Relaxed structures: I-43m Li3NbO4(110) on R-3m Sr2NBr(10-14)

2 cells of Li3NbO4(110) on 3 of Sr2NBr(10-14), with [001] along [20-2-1]; the film is strained by +2.6% and −0.4% in the plane and −0.7% along its normal. The learned potential PET-MAD placed the film on the substrate, for up to three pairs of terminations. DFT then relaxed up to 6 Å on each side of the interface, with the rest of the substrate held and the rest of the film rigid, and the same atoms of each slab alone.

The interface (21 Br, 72 Li, 21 N, 24 Nb, 96 O and 42 Sr atoms), relaxed in r2SCAN+rVV10:
276
Lattice="0 8.5768 0 -11.7692 0 0 0 0 50.4" pbc="T T F"
Br -7.851 2.003 6.619
Br -3.928 2.003 6.619
Br -0.005 2.003 6.619
Sr -9.806 4.688 6.643
Sr -5.883 4.688 6.643
Sr -1.96 4.688 6.643
N -7.849 6.227 7.052
N -3.926 6.227 7.052
N -0.003 6.227 7.052
Sr -9.811 8.01 7.088
Sr -5.888 8.01 7.088
Sr -1.965 8.01 7.088
Sr -7.85 6.427 9.524
Sr -3.927 6.427 9.524
Sr -0.004 6.427 9.524
Br -9.809 3.846 9.702
Br -5.886 3.846 9.702
Br -1.963 3.846 9.702
N -9.811 8.18 9.713
N -5.888 8.18 9.713
N -1.964 8.18 9.713
Sr -11.768 1.31 9.93
Sr -7.845 1.31 9.93
Sr -3.922 1.31 9.93
Sr -9.808 8.246 12.336
Sr -5.885 8.246 12.336
Sr -1.962 8.246 12.336
N -7.846 1.399 12.594
N -3.923 1.399 12.594
N 0 1.399 12.594
Br -7.846 5.688 12.594
Br -3.923 5.688 12.594
Br 0 5.688 12.594
Sr -9.808 3.128 12.852
Sr -5.885 3.128 12.852
Sr -1.962 3.128 12.852
Sr -7.846 1.464 15.221
Sr -3.923 1.464 15.221
Sr 0 1.464 15.221
N -9.808 3.193 15.479
N -5.885 3.193 15.479
N -1.962 3.193 15.479
Br -9.808 7.482 15.479
Br -5.885 7.482 15.479
Br -1.962 7.482 15.479
Sr -7.846 4.923 15.737
Sr -3.923 4.923 15.737
Sr 0 4.923 15.737
Sr -9.808 3.259 18.106
Sr -5.885 3.259 18.106
Sr -1.962 3.259 18.106
Br -7.846 0.7 18.364
Br -3.923 0.7 18.364
Br 0 0.7 18.364
N -7.846 4.988 18.364
N -3.923 4.988 18.364
N 0 4.988 18.364
Sr -9.808 6.717 18.622
Sr -5.885 6.717 18.622
Sr -1.962 6.717 18.622
Sr -11.759 5.062 21.021
Sr -7.859 5.062 21.021
Sr -3.923 5.064 20.995
Br -9.808 2.499 21.229
Br -5.876 2.52 21.215
Br -1.973 2.52 21.216
N -5.915 6.767 21.241
N -1.932 6.768 21.243
N -9.809 6.785 21.267
Sr -3.923 8.507 21.362
Sr -11.73 8.496 21.504
Sr -7.891 8.495 21.503
N -3.925 0.017 23.774
Sr -5.88 6.937 23.808
Sr -1.967 6.938 23.815
N -11.758 0.178 24.087
N -7.865 0.173 24.084
Sr -9.813 6.852 24.126
Sr -5.815 1.68 24.223
Sr -2.041 1.683 24.227
Sr -9.812 1.789 24.225
Br -7.747 4.279 24.211
Br -0.101 4.275 24.204
Br -3.927 4.521 24.349
Li -7.802 8.403 26.117
Li -0.06 8.412 26.127
O -11.28 6.63 26.412
O -8.386 6.633 26.414
O -5.467 2.342 26.506
O -2.432 2.343 26.507
Li -5.667 4.207 26.565
Li -2.242 4.21 26.571
Nb -9.834 6.716 27.544
Nb -3.949 2.314 27.574
O -9.839 0.03 27.81
O -3.95 4.257 27.773
O -6.847 0.118 27.865
O -1.053 0.118 27.864
Li -6.811 2.15 27.909
Li -1.089 2.151 27.91
O -6.901 4.494 27.918
O -1.001 4.496 27.918
Li -7.042 6.504 27.896
Li -0.858 6.506 27.892
O -3.95 0.258 27.959
O -9.835 4.55 27.97
Li -9.836 1.907 28.098
Li -3.951 6.184 28.081
Li -8.39 0.189 29.248
O -11.304 2.375 29.194
O -8.367 2.374 29.193
Nb -11.469 4.274 29.224
Nb -8.201 4.273 29.224
O -5.399 6.644 29.213
O -2.502 6.644 29.212
Nb -5.598 8.53 29.235
Nb -2.302 8.53 29.233
Li -11.281 0.188 29.25
O -5.312 2.132 29.267
O -2.588 2.132 29.267
Li -5.413 4.493 29.309
Li -2.487 4.495 29.31
O -11.199 6.446 29.268
O -8.471 6.445 29.268
O -3.95 0.216 30.614
O -9.835 4.519 30.617
O -6.803 0.116 30.668
O -1.097 0.115 30.668
Li -9.835 2.049 30.703
O -3.951 4.248 30.702
O -6.995 4.403 30.681
O -0.905 4.404 30.681
Li -3.95 6.344 30.708
O -9.835 8.549 30.707
Li -6.977 2.214 30.849
Li -0.924 2.214 30.849
Nb -3.951 2.366 30.911
Li -6.829 6.477 30.859
Li -1.072 6.478 30.859
Nb -9.835 6.668 30.906
Li -11.425 0.143 32.111
Li -8.241 0.139 32.11
O -5.366 2.216 32.125
O -2.534 2.219 32.124
Li -5.541 4.432 32.111
Li -2.357 4.428 32.11
O -11.251 6.504 32.125
O -8.419 6.507 32.124
Li -5.543 0.143 32.277
Li -2.354 0.138 32.277
O -11.252 2.215 32.264
O -8.418 2.219 32.263
Li -11.427 4.432 32.277
Li -8.239 4.426 32.277
O -5.367 6.503 32.264
O -2.533 6.507 32.263
Li -6.815 2.192 33.534
Li -1.082 2.2 33.536
Nb -9.835 2.385 33.48
Li -6.967 6.488 33.536
Li -0.93 6.481 33.534
Nb -3.95 6.673 33.48
O -6.964 0.119 33.718
O -0.937 0.118 33.718
Li -3.945 2.059 33.702
O -9.835 4.258 33.68
O -6.822 4.406 33.718
O -1.08 4.407 33.718
Li -9.829 6.348 33.702
O -3.951 8.547 33.68
O -9.834 0.211 33.778
O -3.949 4.5 33.778
Li -5.383 0.279 35.127
Li -2.523 0.277 35.128
O -11.178 2.123 35.128
O -8.501 2.115 35.127
O -5.398 2.366 35.129
O -2.502 2.362 35.128
Nb -5.599 4.239 35.127
Nb -2.304 4.236 35.128
Li -11.267 4.568 35.127
Li -8.408 4.565 35.128
O -5.294 6.411 35.128
O -2.617 6.403 35.127
O -11.282 6.655 35.129
O -8.386 6.651 35.128
Nb -11.483 8.528 35.127
Nb -8.189 8.525 35.128
O -6.966 0.118 36.539
O -0.933 0.12 36.541
O -9.832 0.212 36.476
O -6.817 4.408 36.541
O -1.081 4.406 36.539
O -3.948 4.5 36.476
Li -3.945 2.059 36.552
O -9.835 4.257 36.575
Li -9.83 6.347 36.552
O -3.951 8.546 36.575
Li -6.814 2.195 36.723
Li -1.081 2.2 36.72
Li -6.965 6.488 36.72
Li -0.929 6.483 36.723
Nb -9.835 2.384 36.776
Nb -3.951 6.672 36.776
Li -5.541 0.143 37.98
Li -2.357 0.139 37.979
O -11.251 2.216 37.994
O -8.419 2.219 37.993
Li -11.425 4.432 37.98
Li -8.241 4.428 37.979
O -5.366 6.504 37.994
O -2.534 6.507 37.993
Li -11.427 0.143 38.146
Li -8.239 0.138 38.145
O -5.367 2.215 38.133
O -2.533 2.219 38.132
Li -5.543 4.432 38.146
Li -2.354 4.426 38.145
O -11.252 6.503 38.133
O -8.418 6.507 38.132
Li -6.96 2.193 39.383
Li -0.939 2.193 39.382
Nb -3.95 2.38 39.356
Li -6.824 6.481 39.382
Li -1.075 6.481 39.383
Nb -9.835 6.668 39.356
Li -9.832 2.062 39.542
Li -3.947 6.35 39.542
O -6.805 0.105 39.556
O -1.094 0.11 39.556
O -3.948 0.212 39.632
O -3.951 4.261 39.56
O -6.978 4.398 39.556
O -0.92 4.393 39.556
O -9.833 4.501 39.632
O -9.836 8.55 39.56
Li -11.261 0.188 40.969
Li -8.408 0.179 40.969
O -5.307 2.122 40.982
O -2.596 2.127 40.982
O -11.292 2.365 41.043
O -8.371 2.366 41.043
Nb -11.482 4.258 40.989
Nb -8.184 4.26 40.989
Li -5.377 4.477 40.969
Li -2.524 4.468 40.969
O -11.191 6.411 40.982
O -8.48 6.416 40.982
O -5.408 6.653 41.043
O -2.486 6.655 41.043
Nb -5.598 8.546 40.989
Nb -2.299 8.549 40.989
Li -9.831 1.894 42.143
Li -3.946 6.183 42.143
O -6.878 0.168 42.321
O -3.95 0.239 42.306
O -1.022 0.176 42.321
Li -6.753 2.184 42.336
Li -1.147 2.191 42.34
O -9.835 4.528 42.306
O -6.906 4.465 42.321
O -0.993 4.457 42.321
Li -7.032 6.479 42.34
Li -0.869 6.472 42.336
O -3.949 4.287 42.561
O -9.834 8.575 42.561
Nb -3.951 2.26 42.792
Nb -9.836 6.548 42.792
Li -5.633 4.178 43.598
Li -2.268 4.176 43.6
Li -11.518 8.466 43.598
Li -8.152 8.464 43.6
O -5.461 2.353 43.807
O -2.444 2.353 43.812
O -11.346 6.641 43.807
O -8.329 6.641 43.812

The strained slab of I-43m Li3NbO4(110) alone (72 Li, 24 Nb and 96 O atoms), relaxed in r2SCAN+rVV10:
192
Lattice="0 8.5768 0 -11.7692 0 0 0 0 30.72" pbc="T T F"
O -5.457 2.363 6.679
O -2.445 2.363 6.679
O -11.341 6.652 6.678
O -8.33 6.652 6.678
Li -5.638 4.194 6.861
Li -2.263 4.194 6.86
Li -11.523 8.483 6.86
Li -8.148 8.483 6.86
Nb -3.951 2.282 7.699
Nb -9.836 6.57 7.698
O -9.836 0.008 7.926
O -3.951 4.297 7.927
Li -6.77 2.204 8.142
Li -1.132 2.202 8.142
Li -7.017 6.493 8.141
Li -0.885 6.495 8.141
O -6.879 0.188 8.16
O -1.024 0.186 8.16
O -3.951 0.26 8.182
O -9.836 4.549 8.181
O -6.909 4.477 8.16
O -0.995 4.479 8.16
Li -9.836 1.913 8.328
Li -3.952 6.203 8.325
O -11.291 2.387 9.441
O -8.381 2.387 9.441
O -5.406 6.675 9.442
O -2.497 6.674 9.442
Li -11.271 0.176 9.512
Li -8.401 0.18 9.512
O -5.311 2.147 9.503
O -2.591 2.146 9.503
Nb -11.482 4.28 9.489
Nb -8.19 4.279 9.49
Li -5.386 4.473 9.513
Li -2.517 4.477 9.513
O -11.195 6.438 9.502
O -8.476 6.436 9.502
Nb -5.597 8.568 9.489
Nb -2.306 8.567 9.49
O -6.801 0.121 10.928
O -1.1 0.12 10.928
O -3.951 0.23 10.854
Li -9.836 2.067 10.937
O -3.951 4.271 10.922
O -6.985 4.41 10.927
O -0.917 4.41 10.928
O -9.836 4.52 10.854
Li -3.951 6.358 10.937
O -9.836 8.559 10.922
Li -6.966 2.213 11.095
Li -0.935 2.211 11.094
Nb -3.951 2.39 11.133
Li -6.82 6.5 11.095
Li -1.081 6.502 11.096
Nb -9.836 6.678 11.133
Li -11.425 0.158 12.344
Li -8.242 0.154 12.343
Li -5.541 4.446 12.344
Li -2.357 4.442 12.343
O -5.366 2.23 12.358
O -2.535 2.233 12.357
O -11.251 6.518 12.358
O -8.419 6.521 12.357
Li -5.543 0.158 12.51
Li -2.354 0.152 12.509
O -11.252 2.229 12.497
O -8.418 2.233 12.495
Li -11.428 4.446 12.51
Li -8.239 4.441 12.509
O -5.367 6.518 12.497
O -2.533 6.522 12.495
Nb -9.835 2.399 13.713
Nb -3.95 6.688 13.713
Li -6.815 2.207 13.767
Li -1.083 2.214 13.769
Li -6.967 6.503 13.769
Li -0.93 6.495 13.767
Li -3.945 2.074 13.935
O -9.836 4.273 13.912
Li -9.83 6.362 13.935
O -3.951 8.561 13.912
O -6.965 0.134 13.95
O -0.937 0.132 13.951
O -9.834 0.226 14.01
O -6.822 4.421 13.951
O -1.08 4.422 13.95
O -3.949 4.514 14.01
Li -5.383 0.294 15.36
Li -2.524 0.291 15.361
O -11.179 2.137 15.361
O -8.502 2.129 15.36
O -5.398 2.381 15.362
O -2.502 2.377 15.361
Nb -5.599 4.254 15.36
Nb -2.304 4.251 15.361
Li -11.268 4.582 15.36
Li -8.408 4.58 15.361
O -5.294 6.425 15.361
O -2.617 6.417 15.36
O -11.283 6.669 15.362
O -8.387 6.665 15.361
Nb -11.483 8.542 15.36
Nb -8.189 8.539 15.361
O -9.833 0.226 16.709
O -3.948 4.514 16.709
O -6.966 0.132 16.772
O -0.933 0.134 16.774
Li -3.946 2.073 16.785
O -9.836 4.272 16.808
O -6.818 4.422 16.774
O -1.081 4.421 16.772
Li -9.83 6.361 16.785
O -3.951 8.56 16.808
Li -6.814 2.209 16.956
Li -1.081 2.214 16.953
Nb -9.836 2.398 17.009
Li -6.966 6.503 16.953
Li -0.929 6.498 16.956
Nb -3.951 6.687 17.009
Li -5.541 0.158 18.212
Li -2.357 0.154 18.212
O -11.251 2.23 18.227
O -8.419 2.233 18.226
Li -11.425 4.446 18.212
Li -8.242 4.442 18.212
O -5.366 6.518 18.227
O -2.535 6.521 18.226
Li -11.428 0.158 18.379
Li -8.239 0.152 18.378
O -5.367 2.229 18.366
O -2.533 2.233 18.364
Li -5.543 4.446 18.379
Li -2.354 4.441 18.378
O -11.252 6.518 18.366
O -8.418 6.522 18.364
Li -6.96 2.207 19.616
Li -0.94 2.208 19.614
Nb -3.95 2.394 19.589
Li -6.824 6.496 19.614
Li -1.076 6.495 19.616
Nb -9.835 6.682 19.589
O -6.805 0.119 19.789
O -1.094 0.124 19.789
Li -9.832 2.076 19.775
O -3.951 4.276 19.793
O -6.979 4.413 19.789
O -0.92 4.408 19.789
Li -3.947 6.365 19.775
O -9.836 8.564 19.793
O -3.949 0.227 19.864
O -9.833 4.515 19.864
Li -11.262 0.203 21.202
Li -8.409 0.194 21.202
O -5.307 2.137 21.215
O -2.596 2.142 21.215
Nb -11.483 4.272 21.221
Nb -8.184 4.275 21.222
Li -5.377 4.491 21.202
Li -2.524 4.482 21.202
O -11.191 6.425 21.215
O -8.48 6.43 21.215
Nb -5.598 8.56 21.221
Nb -2.3 8.563 21.222
O -11.293 2.379 21.276
O -8.371 2.381 21.276
O -5.408 6.668 21.276
O -2.487 6.669 21.276
Li -9.831 1.909 22.375
Li -3.947 6.197 22.375
O -3.95 0.254 22.539
O -9.835 4.542 22.539
O -6.878 0.183 22.554
O -1.022 0.191 22.554
Li -6.754 2.198 22.568
Li -1.148 2.205 22.573
O -6.907 4.479 22.554
O -0.993 4.471 22.554
Li -7.032 6.494 22.573
Li -0.869 6.486 22.568
O -9.834 0.013 22.794
O -3.95 4.301 22.794
Nb -3.951 2.274 23.025
Nb -9.836 6.562 23.025
Li -5.634 4.192 23.831
Li -2.268 4.19 23.833
Li -11.518 8.48 23.831
Li -8.152 8.478 23.833
O -5.461 2.367 24.04
O -2.444 2.367 24.044
O -11.346 6.656 24.04
O -8.329 6.656 24.044

The interface (21 Br, 72 Li, 21 N, 24 Nb, 96 O and 42 Sr atoms), relaxed in r2SCAN+rVV10:
276
Lattice="0 8.5768 0 -11.7692 0 0 0 0 50.4" pbc="T T F"
Br -7.851 2.003 6.623
Br -3.928 2.003 6.623
Br -0.005 2.003 6.623
Sr -9.806 4.688 6.647
Sr -5.883 4.688 6.647
Sr -1.96 4.688 6.647
N -7.849 6.227 7.057
N -3.926 6.227 7.057
N -0.003 6.227 7.057
Sr -9.811 8.01 7.093
Sr -5.888 8.01 7.093
Sr -1.965 8.01 7.093
Sr -7.85 6.427 9.529
Sr -3.927 6.427 9.529
Sr -0.004 6.427 9.529
Br -9.809 3.846 9.706
Br -5.886 3.846 9.706
Br -1.963 3.846 9.706
N -9.811 8.18 9.718
N -5.888 8.18 9.718
N -1.964 8.18 9.718
Sr -11.768 1.31 9.934
Sr -7.845 1.31 9.934
Sr -3.922 1.31 9.934
Sr -9.808 8.246 12.341
Sr -5.885 8.246 12.341
Sr -1.962 8.246 12.341
N -7.846 1.399 12.598
N -3.923 1.399 12.598
N 0 1.399 12.598
Br -7.846 5.688 12.598
Br -3.923 5.688 12.598
Br 0 5.688 12.598
Sr -9.808 3.128 12.856
Sr -5.885 3.128 12.856
Sr -1.962 3.128 12.856
Sr -7.846 1.464 15.226
Sr -3.923 1.464 15.226
Sr 0 1.464 15.226
N -9.808 3.193 15.483
N -5.885 3.193 15.483
N -1.962 3.193 15.483
Br -9.808 7.482 15.483
Br -5.885 7.482 15.483
Br -1.962 7.482 15.483
Sr -7.846 4.923 15.741
Sr -3.923 4.923 15.741
Sr 0 4.923 15.741
Sr -9.808 3.259 18.11
Sr -5.885 3.259 18.11
Sr -1.962 3.259 18.11
Br -7.846 0.7 18.368
Br -3.923 0.7 18.368
Br 0 0.7 18.368
N -7.846 4.988 18.368
N -3.923 4.988 18.368
N 0 4.988 18.368
Sr -9.808 6.717 18.626
Sr -5.885 6.717 18.626
Sr -1.962 6.717 18.626
Sr -7.863 5.064 21.016
Sr -3.915 5.07 20.987
Sr -0.014 5.074 21.029
Br -5.906 2.521 21.238
N -5.917 6.774 21.229
N -1.945 6.773 21.227
Br -9.796 2.509 21.271
Br -1.978 2.521 21.255
N -9.839 6.795 21.27
Sr -3.906 8.514 21.358
Sr -7.905 8.476 21.498
Sr -0.001 8.526 21.518
N -3.929 0.101 23.765
Sr -5.864 6.936 23.78
Sr -9.868 6.861 24.003
Sr -2.017 6.969 23.95
N -11.763 0.262 24.101
N -7.903 8.55 24.106
Sr -5.861 1.65 24.234
Br -0.119 4.24 24.23
Br -7.743 4.463 24.214
Sr -2.072 1.674 24.276
Sr -9.685 1.855 24.316
Br -3.902 4.406 24.256
Li -11.571 8.468 26.019
Li -8.089 0.159 26.225
O -8.092 2.114 26.426
O -5.203 2.347 26.446
O -2.111 6.476 26.431
O -10.995 6.661 26.378
Li -5.165 4.191 26.468
Li -2.345 4.617 26.529
Nb -0.618 6.348 27.532
Nb -6.65 2.06 27.577
Li -9.603 6.534 27.745
O -9.508 0.044 27.769
O -0.603 0.065 27.845
O -6.606 0.2 27.785
Li -3.818 2.184 27.829
Li -9.409 2.494 27.828
O -3.711 4.329 27.775
O -0.749 4.484 27.77
Li -3.478 6.826 27.755
O -3.526 0.18 27.902
O -6.494 4.364 27.884
O -9.426 4.452 27.902
Li -0.599 2.597 28.024
Li -6.498 6.881 28.018
Nb -10.719 0.279 29.15
O -10.895 2.18 29.141
Li -5.035 0.058 29.206
Nb -2.235 0.312 29.189
O -2.053 2.207 29.194
O -5.19 2.385 29.225
O -7.884 2.452 29.231
Li -10.924 4.334 29.227
Nb -8.146 4.619 29.186
Nb -4.875 4.592 29.24
O -7.943 6.503 29.194
O -5.017 6.481 29.166
O -11.042 6.67 29.185
O -1.969 6.735 29.215
Li -7.979 8.51 29.244
Li -2.074 4.247 29.264
O -0.559 0.032 30.553
O -9.505 0.129 30.59
O -6.449 4.335 30.577
O -3.612 4.419 30.614
O -3.432 0.165 30.654
O -6.491 0.289 30.669
Li -0.583 2.487 30.655
O -9.323 4.457 30.657
O -0.6 4.589 30.658
Li -6.485 6.808 30.667
Li -3.447 2.317 30.819
Li -9.494 2.358 30.791
Li -9.345 6.63 30.825
Li -3.597 6.685 30.791
Nb -6.474 2.163 30.869
Nb -0.598 6.471 30.859
Li -8.07 0.121 32.066
Li -4.886 0.125 32.065
O -7.896 2.337 32.08
O -5.064 2.334 32.079
Li -10.771 4.413 32.065
Li -2.186 4.409 32.066
O -10.949 6.622 32.079
O -2.011 6.625 32.08
Li -10.768 0.126 32.232
Li -2.188 0.121 32.233
O -10.947 2.333 32.218
O -2.012 2.337 32.219
Li -8.072 4.409 32.233
Li -4.884 4.414 32.232
O -7.897 6.626 32.219
O -5.063 6.622 32.218
Nb -0.595 2.167 33.436
Nb -6.48 6.456 33.436
Li -9.344 2.36 33.489
Li -3.612 2.353 33.491
Li -9.496 6.641 33.491
Li -3.46 6.648 33.489
O -0.596 0.294 33.635
O -6.481 4.582 33.635
O -9.351 0.146 33.673
O -6.479 0.053 33.733
O -3.61 0.145 33.673
Li -6.475 2.493 33.657
O -0.594 4.341 33.733
O -9.494 4.433 33.673
O -3.467 4.434 33.673
Li -0.59 6.781 33.657
Nb -8.128 0.313 35.082
Nb -4.834 0.316 35.083
O -7.928 2.186 35.084
O -5.032 2.19 35.083
O -11.031 2.438 35.082
O -1.939 2.43 35.083
Li -7.912 4.273 35.083
Li -5.053 4.275 35.084
Nb -10.719 4.604 35.083
Nb -2.244 4.601 35.082
O -10.916 6.478 35.083
O -2.043 6.474 35.084
O -7.823 6.718 35.083
O -5.146 6.726 35.082
Li -10.938 8.564 35.084
Li -2.028 8.561 35.083
O -6.478 0.052 36.431
O -0.593 4.341 36.431
O -9.347 0.144 36.496
O -3.611 0.146 36.494
O -0.596 0.295 36.53
Li -6.475 2.494 36.507
O -9.495 4.434 36.494
O -3.463 4.433 36.496
O -6.48 4.583 36.53
Li -0.591 6.782 36.507
Nb -0.596 2.168 36.731
Li -9.344 2.357 36.678
Li -3.611 2.353 36.675
Nb -6.481 6.457 36.731
Li -9.495 6.641 36.675
Li -3.459 6.646 36.678
Li -10.771 0.125 37.934
Li -2.186 0.121 37.935
O -10.949 2.334 37.948
O -2.011 2.337 37.949
Li -8.07 4.409 37.935
Li -4.886 4.413 37.934
O -7.896 6.625 37.949
O -5.064 6.622 37.948
Li -8.072 0.121 38.101
Li -4.884 0.126 38.101
O -7.897 2.337 38.088
O -5.063 2.333 38.087
Li -10.768 4.414 38.101
Li -2.188 4.409 38.101
O -10.947 6.622 38.087
O -2.012 6.626 38.088
Nb -6.478 2.164 39.309
Li -3.452 2.321 39.325
Nb -0.594 6.453 39.309
Li -9.336 6.61 39.325
Li -9.47 2.405 39.374
Li -3.585 6.694 39.374
O -3.437 0.18 39.497
O -6.487 0.287 39.493
Li -0.581 2.495 39.492
O -9.322 4.469 39.497
O -0.602 4.576 39.493
Li -6.465 6.784 39.492
O -9.477 0.123 39.553
O -0.545 0.052 39.59
O -6.43 4.341 39.59
O -3.593 4.411 39.553
Nb -10.746 0.272 40.917
O -2.041 2.213 40.949
O -7.88 2.48 40.928
Li -2.058 4.234 40.871
Nb -4.862 4.56 40.917
O -7.925 6.501 40.949
O -1.995 6.768 40.928
Li -7.942 8.522 40.871
Li -5.085 0.139 40.982
Nb -2.264 0.329 40.968
O -10.887 2.166 41.014
O -5.19 2.38 40.956
Li -10.969 4.427 40.982
Nb -8.149 4.617 40.968
O -5.002 6.455 41.014
O -11.074 6.668 40.956
Li -0.596 2.646 42.082
Li -6.48 6.934 42.082
O -0.617 0.065 42.308
O -3.555 0.201 42.253
Li -9.403 2.551 42.349
O -6.502 4.353 42.308
O -9.44 4.49 42.253
Li -3.518 6.839 42.349
O -6.651 0.221 42.389
Li -3.853 2.16 42.428
O -3.732 4.279 42.406
O -0.767 4.51 42.389
Li -9.738 6.449 42.428
O -9.617 8.567 42.406
Nb -6.626 2.118 42.694
Nb -0.742 6.406 42.694
Li -8.207 0.26 43.515
Li -2.322 4.548 43.515
O -8.14 2.095 43.714
Li -5.167 4.202 43.664
O -2.256 6.384 43.714
Li -11.052 8.491 43.664
O -5.216 2.399 43.816
O -11.101 6.688 43.816

The strained slab of I-43m Li3NbO4(110) alone (72 Li, 24 Nb and 96 O atoms), relaxed in r2SCAN+rVV10:
192
Lattice="0 8.5768 0 -11.7692 0 0 0 0 30.72" pbc="T T F"
O -5.22 2.41 6.632
O -11.104 6.698 6.633
O -8.132 2.128 6.726
O -2.247 6.417 6.726
Li -5.187 4.22 6.752
Li -11.071 8.508 6.752
Li -8.22 0.29 6.911
Li -2.335 4.578 6.911
Nb -6.626 2.127 7.755
Nb -0.741 6.415 7.755
O -9.638 0.03 8.031
Li -3.84 2.189 8.012
O -3.753 4.318 8.031
Li -9.724 6.478 8.013
O -0.635 0.082 8.13
O -6.667 0.233 8.052
Li -9.438 2.551 8.067
O -6.52 4.37 8.13
O -0.782 4.521 8.052
Li -3.553 6.839 8.067
O -3.577 0.201 8.184
O -9.461 4.49 8.184
Li -0.628 2.64 8.336
Li -6.512 6.93 8.336
O -10.921 2.187 9.436
O -5.036 6.475 9.435
Li -5.094 0.145 9.464
Nb -10.779 0.294 9.519
Nb -2.286 0.334 9.463
O -2.069 2.224 9.481
O -5.207 2.397 9.484
O -7.901 2.491 9.515
Li -10.978 4.431 9.464
Nb -8.171 4.622 9.463
Nb -4.894 4.582 9.519
O -7.953 6.512 9.481
O -11.091 6.685 9.484
O -2.016 6.78 9.514
Li -2.089 4.251 9.556
Li -7.974 8.54 9.556
O -0.573 0.07 10.848
O -6.458 4.359 10.848
O -9.506 0.141 10.881
O -3.459 0.198 10.939
O -6.513 0.305 10.943
Li -0.611 2.515 10.945
O -3.621 4.429 10.881
O -9.343 4.486 10.939
O -0.628 4.593 10.943
Li -6.495 6.804 10.944
Nb -6.503 2.18 11.133
Li -3.473 2.33 11.104
Li -9.501 2.418 11.059
Nb -0.619 6.468 11.133
Li -9.357 6.619 11.105
Li -3.617 6.707 11.059
Li -8.093 0.138 12.342
Li -4.909 0.142 12.341
Li -10.794 4.43 12.341
Li -2.209 4.426 12.342
O -7.919 2.354 12.356
O -5.087 2.351 12.355
O -10.972 6.639 12.355
O -2.034 6.642 12.356
Li -10.791 0.143 12.508
Li -2.211 0.138 12.508
O -10.97 2.35 12.494
O -2.035 2.354 12.495
Li -8.095 4.426 12.508
Li -4.907 4.431 12.508
O -7.92 6.643 12.495
O -5.086 6.639 12.494
Nb -0.618 2.184 13.711
Nb -6.503 6.473 13.711
Li -9.367 2.377 13.765
Li -3.635 2.369 13.767
Li -9.52 6.658 13.767
Li -3.483 6.665 13.765
O -9.374 0.163 13.949
O -3.633 0.162 13.949
O -0.619 0.311 13.911
Li -6.498 2.51 13.933
O -9.517 4.45 13.949
O -3.49 4.451 13.949
O -6.504 4.599 13.911
Li -0.613 6.798 13.933
O -6.502 0.07 14.009
O -0.617 4.358 14.009
Li -10.961 0.004 15.359
Li -2.051 0.002 15.358
Nb -8.151 0.33 15.358
Nb -4.857 0.333 15.359
O -7.951 2.203 15.36
O -5.055 2.207 15.359
O -1.962 2.447 15.359
O -11.054 2.455 15.358
Li -7.936 4.29 15.358
Li -5.076 4.292 15.359
Nb -10.742 4.621 15.359
Nb -2.267 4.618 15.358
O -10.939 6.495 15.359
O -2.066 6.491 15.36
O -7.846 6.735 15.359
O -5.169 6.743 15.358
O -6.501 0.069 16.707
O -0.616 4.357 16.707
O -9.37 0.161 16.772
O -3.634 0.163 16.77
O -0.619 0.312 16.806
Li -6.498 2.511 16.783
O -3.486 4.45 16.772
O -9.518 4.451 16.77
O -6.503 4.6 16.806
Li -0.614 6.799 16.783
Nb -0.619 2.185 17.007
Li -9.367 2.374 16.954
Li -3.634 2.369 16.951
Nb -6.504 6.474 17.007
Li -9.518 6.658 16.951
Li -3.482 6.663 16.954
Li -10.794 0.142 18.21
Li -2.209 0.138 18.211
O -10.972 2.351 18.224
O -2.034 2.354 18.225
Li -8.093 4.426 18.211
Li -4.909 4.43 18.21
O -7.919 6.642 18.225
O -5.087 6.639 18.224
Li -8.095 0.138 18.377
Li -4.907 0.143 18.376
O -7.92 2.354 18.364
O -5.086 2.35 18.363
Li -10.791 4.431 18.376
Li -2.211 4.426 18.377
O -10.97 6.639 18.363
O -2.035 6.643 18.364
Nb -6.501 2.181 19.584
Li -3.475 2.338 19.6
Li -9.493 2.422 19.65
Nb -0.617 6.47 19.584
Li -9.359 6.627 19.6
Li -3.608 6.711 19.65
O -9.5 0.14 19.829
O -3.46 0.197 19.773
O -6.51 0.304 19.769
Li -0.604 2.512 19.768
O -3.616 4.428 19.829
O -9.345 4.486 19.773
O -0.625 4.593 19.769
Li -6.488 6.8 19.768
O -0.568 0.069 19.866
O -6.453 4.357 19.866
Li -2.081 4.251 21.147
Li -7.965 8.539 21.147
Nb -10.769 0.289 21.193
Nb -2.287 0.346 21.244
O -2.064 2.229 21.225
O -5.213 2.397 21.232
O -7.903 2.497 21.204
Nb -8.172 4.634 21.244
Nb -4.885 4.577 21.193
O -7.948 6.518 21.225
O -11.097 6.685 21.232
O -2.018 6.785 21.204
Li -5.108 0.156 21.258
O -10.91 2.183 21.29
Li -10.992 4.444 21.258
O -5.025 6.472 21.29
Li -0.619 2.663 22.357
Li -6.503 6.951 22.357
O -3.578 0.218 22.528
O -9.463 4.507 22.528
O -0.64 0.082 22.584
Li -9.426 2.568 22.625
O -6.525 4.37 22.584
Li -3.541 6.856 22.625
O -9.64 0.007 22.682
O -6.674 0.238 22.664
Li -3.876 2.177 22.704
O -3.755 4.296 22.682
O -0.79 4.527 22.664
Li -9.761 6.466 22.704
Nb -6.649 2.135 22.97
Nb -0.765 6.423 22.97
Li -8.229 0.277 23.791
Li -2.345 4.565 23.791
Li -5.19 4.219 23.94
Li -11.075 8.508 23.94
O -8.164 2.112 23.99
O -2.279 6.401 23.99
O -5.239 2.416 24.092
O -11.124 6.705 24.092
